Relaxed structures from a DFT study of an O vacancy near the interface of amorphous Al2O3 on amorphous InGa3Zn2O8

They can include metastable forms and reference structures, such as a clean host or a free molecule. Learned potentials proposed many of the starting structures, and made any amorphous part.

A periodic cell (Al104Ga60In20O315Zn40), relaxed in HSE06:
539
Lattice="11 11 0 -11 11 0 0 0 25.3497" pbc="T T T"
O 7.841 9.323 0.224
O -3.159 9.372 0.222
Ga -2.689 14.888 0.209
Ga -2.666 3.984 0.289
O 0.254 9.905 0.266
O 0.245 20.859 0.294
In 2.529 14.878 0.397
In 2.464 3.887 0.475
O 5.535 7.141 0.587
O -5.414 7.194 0.73
Zn -3.495 11.327 0.678
Zn 7.504 11.267 0.709
Zn -7.437 11.673 0.665
Zn 3.569 11.673 0.667
Ga -1.441 9.094 0.925
Ga -5.508 16.214 0.941
Ga 5.52 16.239 0.947
Ga -1.444 20.049 0.935
Ga 3.419 7.319 0.975
Ga 3.41 18.316 0.995
O 3.667 16.449 1.128
O -2.099 16.451 1.133
O -2.066 5.512 1.221
O 3.638 5.455 1.176
In -0.038 6.189 1.231
O 1.496 7.72 1.164
O -5.228 14.204 1.19
O 5.778 14.159 1.201
In -0.061 17.158 1.226
O 1.485 18.688 1.181
O -2.087 2.872 1.65
O -2.041 13.825 1.593
Zn -0.138 2.836 1.712
O 3.26 10.112 1.736
O 0.33 11.983 1.737
O -8.052 13.272 1.694
O 2.956 13.291 1.672
Zn -0.092 13.869 1.661
O 0.3 0.95 1.769
O -7.745 10.114 1.751
Zn -9.586 9.671 1.896
Zn 1.413 9.7 1.879
O -2.045 10.552 2.137
O 8.95 10.501 2.153
O 6.26 11.332 2.212
O -4.746 11.363 2.173
O 0.734 4.453 2.329
O -1.136 7.82 2.328
O -1.152 18.756 2.329
O 0.703 15.474 2.352
Ga -4.98 13.105 2.603
Ga 6.038 13.082 2.62
O 3.926 7.819 2.742
Zn -2.745 17.382 2.749
O -5.031 5.506 2.785
Zn -2.695 6.455 2.821
O -7.1 7.807 2.761
O -5.036 16.529 2.771
O -3.782 8.019 3.101
O 7.212 7.989 3.06
Ga -0.735 11.386 3.132
Ga 10.253 11.337 3.167
Zn -2.392 3.718 3.308
Ga -5.409 7.286 3.303
Zn -2.327 14.654 3.268
Ga 5.588 7.288 3.36
Ga 3.836 9.866 3.445
Ga -7.178 9.873 3.461
In -3.739 10.026 3.462
In 7.267 9.986 3.486
Ga -8.194 13.001 3.474
Ga 2.82 13.013 3.457
O 0.362 9.849 3.59
O 0.351 20.8 3.604
O 0.922 6.723 3.862
O -3.743 13.438 3.936
O -6.366 13.543 3.855
O 4.642 13.54 3.859
Zn -6.247 15.578 3.893
Zn 4.763 15.572 3.912
O 0.938 17.718 3.912
Ga -0.297 8.092 3.96
O 7.252 13.439 3.967
Ga -0.319 19.047 3.965
Ga 1.244 4.812 4.067
O 2.87 11.35 4.136
Ga 1.243 15.813 4.081
O -8.158 11.344 4.159
O -1.005 1.803 4.305
Zn 2.775 7.131 4.274
O -1.014 12.839 4.282
O -2.33 16.225 4.295
Zn 2.789 18.129 4.316
O -2.34 5.264 4.351
O 5.398 9.717 4.389
O -5.603 9.765 4.383
O 1.744 2.952 4.584
O 3.081 5.211 4.648
O 1.748 13.949 4.572
O 3.09 16.2 4.675
O -2.394 10.673 4.946
O -8.057 8.91 5.029
O 2.931 8.904 5.009
O 8.613 10.655 4.953
O -5.877 7.219 5.139
Zn -9.428 10.313 5.124
Zn 1.589 10.343 5.112
O 5.117 7.201 5.171
Ga -2.712 12.516 5.211
Ga 8.297 12.505 5.222
O -0.975 8.028 5.633
Ga 5.483 13.45 5.558
Ga -5.528 13.457 5.553
O -5.106 15.264 5.609
O 5.892 15.258 5.631
O -0.999 19.002 5.638
O 0.5 4.698 5.807
O 0.515 15.688 5.828
Zn -0.315 2.904 5.867
Zn -0.307 13.901 5.871
Ga -6.393 8.85 5.961
Ga 4.575 8.832 5.972
O 6.631 12.135 6.115
O -4.371 12.157 6.116
In -3.199 15.969 6.201
In -3.215 4.979 6.253
Zn 4.789 5.835 6.432
Zn 4.796 16.866 6.412
O -2.26 2.845 6.511
In 2.418 3.862 6.512
O -2.258 13.85 6.502
In 2.439 14.859 6.513
Zn -0.27 6.335 6.581
Zn -0.26 17.33 6.593
In -1.897 9.578 6.703
In 9.115 9.568 6.718
O 0.573 10.304 6.697
O 4.045 13.439 6.735
O -6.96 13.454 6.731
O 0.558 21.287 6.71
O -6.467 10.438 6.984
O 4.526 10.422 6.987
O -3.914 9.179 7.229
O 7.095 9.169 7.245
Ga -4.702 10.82 7.386
Ga 6.293 10.804 7.382
O 0.948 2.475 7.455
O -1.814 5.723 7.492
O 1.307 7.073 7.469
O 0.962 13.472 7.45
O -1.825 16.711 7.468
O 1.322 18.061 7.48
O 3.583 5.09 7.733
O -4.7 6.022 7.654
O 3.625 16.087 7.737
O -4.702 16.993 7.666
O -6.782 8.045 7.781
O 4.208 8.034 7.79
Ga 0.843 8.762 7.779
Zn -9.518 11.597 7.774
Zn 1.502 11.599 7.77
Ga 0.852 19.748 7.797
O -2.143 11.26 8.096
O 8.87 11.254 8.107
Ga -6.566 12.928 8.438
Ga 4.442 12.921 8.445
O -0.896 8.856 8.477
In -2.953 13.216 8.496
In 8.044 13.209 8.501
O -0.89 19.829 8.48
Zn 2.841 6.69 8.697
Ga -7.14 9.784 8.658
Ga 3.857 9.773 8.67
O -4.88 12.178 8.697
O 6.123 12.161 8.696
Zn 2.874 17.699 8.699
In -4.825 7.831 8.779
In 6.171 7.818 8.777
O -8.963 9.529 8.912
O 2.031 9.525 8.908
O -7.855 11.74 8.872
O 3.154 11.73 8.882
Ga 5.441 15.834 8.941
O -3.878 3.993 9.037
Ga -5.531 15.827 8.973
O -3.864 14.986 9.095
Ga 0.373 2.745 9.226
Ga 0.383 13.741 9.222
Zn -2.207 16.122 9.243
Zn -2.214 5.121 9.258
O -1.336 14.219 9.536
O -1.346 3.222 9.555
O -5.517 9.715 9.616
O 5.478 9.7 9.626
O -6.517 14.306 9.645
O 0.262 0.881 9.714
O 0.263 11.877 9.704
O 4.491 14.297 9.652
Ga -1.4 10.948 9.799
Ga 9.597 10.957 9.817
O 1.597 3.961 9.866
Ga -1.504 7.92 9.928
O 1.617 14.955 9.852
Ga -1.511 18.917 9.934
O -6.131 6.298 9.968
O 4.873 6.292 9.977
O -3.226 7.338 9.981
O -3.23 18.324 9.985
O -0.954 6.244 10.397
Zn 1.933 11.047 10.362
Zn -9.057 11.057 10.365
O -0.945 17.242 10.382
O 2.083 6.906 10.629
Zn 6.3 11.247 10.562
Zn -4.702 11.257 10.563
O -2.772 12.024 10.573
O 8.22 12.03 10.578
O 2.106 17.919 10.626
Ga 3.083 3.358 10.833
Ga 3.089 14.346 10.837
O -1.196 9.485 10.998
O -1.213 20.484 11
In 0.712 5.399 11.217
In 0.735 16.411 11.187
O -7.998 9.804 11.333
O 2.986 9.791 11.334
O 2.461 12.74 11.517
O -8.543 12.755 11.512
In -1.828 2.61 11.7
In -1.823 13.607 11.683
Zn -3.146 17.312 11.747
Zn -3.14 6.327 11.75
Ga 4.464 6.351 11.774
Ga 4.461 17.364 11.77
Ga 2.198 8.271 11.889
Ga 2.216 19.285 11.89
O -0.005 14.566 12.047
O 3.587 15.662 12.044
O -0.003 3.55 12.095
O -2.798 4.462 12.145
O 3.587 4.659 12.053
O -5.661 12.029 12.075
O 5.344 12.023 12.074
O -2.802 15.452 12.143
O -4.906 6.921 12.421
O 6.093 6.903 12.436
Zn 3.71 11.137 12.522
Zn -7.305 11.158 12.53
O -0.688 1.066 12.82
Ga 1.087 1.55 12.797
O -0.67 12.076 12.824
Ga 1.115 12.511 12.817
Ga -1.123 9.112 12.856
Ga -1.126 20.11 12.856
O 3.509 7.463 12.964
O -2.481 7.858 12.975
O 0.646 8.33 13.003
O 3.511 18.47 12.975
O -2.481 18.845 12.978
O 0.649 19.334 12.984
O 0.665 5.66 13.312
O 0.702 16.655 13.292
Ga -4.787 12.863 13.419
Ga 6.212 12.867 13.417
Ga 6.762 8.245 13.548
Ga -4.237 8.255 13.547
O 2.025 11.044 13.534
O -9.006 11.068 13.51
O -2.942 13.107 13.616
O 8.053 13.108 13.62
O -4.986 14.668 13.704
O 6.021 14.674 13.696
Al -3.151 4.104 13.838
Zn 4.132 4.135 13.793
O -4.407 10.048 13.792
O 6.573 10.032 13.794
Al -3.146 15.083 13.834
Al 0.178 15.065 13.798
Zn 4.148 15.144 13.779
Al 0.175 4.072 13.872
O 1.399 2.796 14.049
O 1.404 13.806 14.029
Al 0.73 7.074 14.296
Al 0.751 18.075 14.27
O -1.244 10.036 14.445
O 9.741 10.035 14.441
O -1.452 4.025 14.604
Ga -1.515 11.954 14.581
Ga 9.465 11.953 14.58
O -1.422 15.028 14.567
O -3.471 5.625 14.801
Al -7.221 7.516 14.815
Al 3.763 7.489 14.786
O -3.469 16.593 14.815
O 4.233 5.715 15.035
O 4.239 16.723 15.018
O -5.198 7.634 15.098
O 5.799 7.611 15.109
O -7.579 9.318 15.089
O 3.424 9.262 15.131
Al -8.941 10.494 15.144
O -5.446 12.375 15.134
O 5.543 12.372 15.124
Al 2.087 10.468 15.173
O 2.129 6.817 15.28
Al -4.482 10.858 15.324
Al 6.493 10.85 15.324
O 2.134 17.827 15.276
O -0.621 18.308 15.313
O -0.634 7.3 15.355
O 3.339 3.452 15.535
O 3.346 14.448 15.517
Al -5.089 5.813 15.631
Al -5.094 16.802 15.642
Al -2.203 6.52 15.748
Al -2.176 17.515 15.704
Al 1.525 2.53 15.827
Al 1.553 13.523 15.808
O -0.421 1.917 15.884
O 0.857 4.311 15.854
Al 2.559 5.148 15.896
O -2.888 11.386 15.911
O 8.088 11.387 15.907
O -0.38 12.914 15.867
O 0.88 15.301 15.886
Al 2.578 16.15 15.861
Al -0.99 20.012 15.942
Al -0.993 9.02 15.954
O 0.749 9.659 16.049
O 2.379 11.967 16.046
O 0.738 20.67 16.032
O -2.686 8.245 16.099
O -8.655 11.972 16.053
O -2.679 19.231 16.073
Al -6.15 13.722 16.177
Al 4.85 13.716 16.176
Al -1.057 14.595 16.345
Al -1.125 3.575 16.385
O -5.208 9.829 16.528
O 5.775 9.804 16.517
O -5.109 15.145 16.498
O 5.878 15.149 16.484
Al -4.359 8.239 16.743
Al 6.65 8.234 16.714
Al -6.873 9.375 16.729
Al 4.129 9.305 16.779
O -1.94 5.195 16.934
O -2.774 13.896 16.888
O -1.873 16.213 16.893
O -2.825 2.884 16.972
O -6.868 7.666 17.018
O 4.165 7.614 17.135
O -4.24 6.402 17.176
O -4.187 17.384 17.178
Al -3.535 15.449 17.279
Al -3.607 4.434 17.366
Al 8.058 12.217 17.474
Al -2.92 12.252 17.458
O 2.649 5.293 17.643
O -8.015 10.218 17.644
O 2.99 10.21 17.641
O 2.694 16.317 17.605
O -6.601 12.981 17.669
O 4.428 12.977 17.678
O 1.637 2.588 17.776
Al 1.252 9.634 17.781
O 1.677 13.582 17.762
Al 1.236 20.643 17.76
Al -8.221 12.049 17.917
Al 2.811 12.041 17.912
O -0.698 9.154 18.087
O -0.706 20.127 18.085
O -0.571 3.499 18.201
O -0.536 14.496 18.171
Al 2.972 17.99 18.151
O 1.517 18.981 18.228
Al 2.988 6.931 18.258
O 1.544 7.97 18.266
O 6.636 11.621 18.332
O -4.355 11.693 18.332
Al 1.325 15.346 18.336
Al 1.278 4.347 18.41
O 6.964 8.589 18.433
Al 0.024 1.815 18.525
O -4.078 8.572 18.471
O -1.522 11.846 18.462
O 9.464 11.82 18.47
Al 0.052 12.823 18.501
O 0.225 5.776 18.595
O -9.998 11.223 18.572
O 1.015 11.234 18.571
O 0.268 16.756 18.58
Al -1.441 5.108 18.914
Al -3.658 6.868 18.931
Al -0.153 7.49 18.896
Al -1.374 16.073 18.911
Al -3.605 17.931 18.884
Al -0.118 18.46 18.939
O -1.909 6.914 19.018
O -3.25 15.703 19.01
O -3.391 4.815 19.078
O -1.876 17.878 19.057
Al -5.78 12.622 19.22
Al 5.257 12.567 19.226
Al -1.444 10.283 19.336
Al 9.553 10.25 19.328
Al -4.522 10.128 19.374
Al 6.469 10.077 19.399
O 4.828 9.32 19.672
O -6.158 9.411 19.688
O 3.531 11.926 19.663
O -7.502 11.967 19.664
O 3.586 17.812 19.776
O 3.591 6.658 19.895
O 6.133 6.402 20.026
O 1.881 4.241 20.142
O -4.906 6.474 20.131
O 6.095 13.925 20.142
O 2.001 15.259 20.072
O 0.541 1.875 20.241
O -2.945 10.109 20.215
O 8.064 10.066 20.22
O 0.589 12.932 20.219
O -5.031 14.055 20.152
Al -4.418 15.722 20.368
Al -4.7 4.719 20.55
Al -9.937 11.143 20.474
Al 1.075 11.189 20.466
O -1.131 4.808 20.64
O 0.206 7.663 20.62
O -8.797 9.748 20.585
O 2.175 9.773 20.576
O 5.847 11.471 20.63
O -5.17 11.58 20.627
O -1.088 15.731 20.647
Al 5 7.767 20.664
Al -5.974 7.869 20.66
Al 3.864 10.445 20.671
Al -7.145 10.51 20.674
O 0.303 18.511 20.663
O -0.484 10.397 20.771
Al 3.068 16.504 20.82
O -0.468 21.292 20.756
Al 2.989 5.397 21.044
Al 1.402 14.05 21.244
Al 1.279 3.018 21.303
Al 0.003 6.041 21.412
O 4.49 15.605 21.397
Al 1.781 8.203 21.527
Al 6.696 12.838 21.487
Al -4.424 12.954 21.522
Al 0.151 16.855 21.504
Al 1.834 19.155 21.535
O 6.366 8.531 21.579
O -4.665 8.638 21.65
O 1.726 6.318 21.906
O -7.317 8.189 21.895
O 3.644 8.24 21.872
Al 7.698 9.544 21.878
Al -3.309 9.628 21.892
O 1.899 17.237 21.916
O 8.373 13.316 22.016
O -2.71 13.387 21.979
O -3.647 15.905 21.983
O -3.658 4.854 22.05
Al -1.895 4.199 22.182
Al -1.949 15.245 22.161
O -9.923 11.355 22.271
O 1.094 11.446 22.26
O -8.357 13.44 22.335
O 2.778 13.472 22.256
O 0.159 3.741 22.424
O 0.447 14.948 22.392
O -7.013 10.947 22.472
O 4 10.943 22.465
Al -0.3 10.227 22.584
Al -0.29 21.148 22.583
O -1.147 6.108 22.733
O -1.825 9.102 22.719
Al 4.243 14.388 22.659
Al -6.982 14.568 22.678
O -1.114 17.027 22.749
O -1.815 20.027 22.703
O -5.41 13.621 22.828
O 7.192 11.049 22.858
O -3.837 11.125 22.879
O 5.722 13.436 22.852
O 0.884 8.878 23.032
Al 2.57 11.838 23.032
O 0.896 19.797 23.039
Al -8.469 11.809 23.059
O 5.077 6.384 23.194
Al -4.308 5.754 23.443
O -5.88 6.397 23.429
Al -4.359 16.75 23.387
Al -1.694 7.517 23.55
Al -6.71 7.895 23.496
Al 4.273 7.894 23.455
Al -5.562 10.797 23.52
Al 5.455 10.799 23.506
Al 8.506 12.294 23.478
Al -2.509 12.385 23.453
Al -1.684 18.453 23.539
O 10.015 11.428 23.885
O -0.992 11.515 23.86
O -1.739 3.875 24.046
O -1.679 14.78 23.956
O -3.361 18.088 24.006
Al 0.026 3.905 24.13
O -3.344 7.121 24.058
O 5.446 9.126 24.104
Al 0.086 14.955 24.08
O -5.573 9.15 24.168
O 4.117 14.467 24.419
O -6.981 14.506 24.476
O 2.941 7.979 24.608
O 2.946 18.99 24.638
O -8.89 11.511 24.708
O 2.14 11.551 24.68
Al -5.32 13.641 24.725
Al 1.109 8.397 24.764
O -3.459 12.95 24.848
Al 5.771 13.559 24.777
O -4.358 15.588 24.786
Al 1.112 19.364 24.784
O -4.322 4.602 24.862
O 5.155 11.836 24.898
O -5.865 11.891 24.869
O 7.571 12.851 24.876
O 0.934 5.117 25.005
O -0.671 7.715 24.987
Al 6.635 8.173 25.025
O 0.97 16.141 25.01
O -0.68 18.674 24.985
O 0.5 2.551 25.136
Al -4.37 8.192 25.066
O 0.567 13.591 25.08
Al 0.405 0.714 25.247
Al 0.431 11.754 25.217
